Relaxed crystal structures

Rb2CeCl6 (P-3m1), relaxed in r2SCAN+rVV10:
{"group": "P-3m1", "cell": {"a": 7.289, "c": 5.803}, "sites": [["Rb", "2d", "1/3", "2/3", 0.2596], ["Ce", "1a", 0, 0, 0], ["Cl", "6i", 0.1732, 0.8268, 0.7528]]}

Rb2OsF6 (P-3m1), relaxed in r2SCAN+rVV10:
{"group": "P-3m1", "cell": {"a": 5.929, "c": 4.66}, "sites": [["Rb", "2d", "1/3", "2/3", 0.2892], ["Os", "1a", 0, 0, 0], ["F", "6i", 0.1597, 0.8403, 0.7736]]}

Rb2PbF6 (Cmcm), relaxed in r2SCAN+rVV10:
{"group": "Cmcm", "cell": {"a": 6.708, "b": 11.909, "c": 7.148}, "sites": [["Rb", "8f", 0, 0.3444, 0.0007], ["Pb", "4c", 0, 0.0514, 0.25], ["F", "8f", 0, 0.8996, 0.0474], ["F", "8g", 0.1917, 0.1968, 0.25], ["F", "8g", 0.2925, 0.9912, 0.25]]}

Rb2PbF6 (Fm-3m), relaxed in r2SCAN+rVV10:
{"group": "Fm-3m", "cell": {"a": 8.673}, "sites": [["Rb", "8c", 0.25, 0.25, 0.25], ["Pb", "4a", 0, 0, 0], ["F", "24e", 0.2385, 0, 0]]}

K2PbF6 (P21/c), relaxed in r2SCAN+rVV10:
{"group": "P2_1/n", "cell": {"a": 5.827, "b": 7.652, "c": 7.228, "beta": 108.24}, "sites": [["K", "4e", 0.6426, 0.9358, 0.3219], ["Pb", "2a", 0, 0, 0], ["F", "4e", 0.1647, 0.0403, 0.2954], ["F", "4e", 0.6971, 0.1273, 0.0266], ["F", "4e", 0.138, 0.233, 0.9356]]}
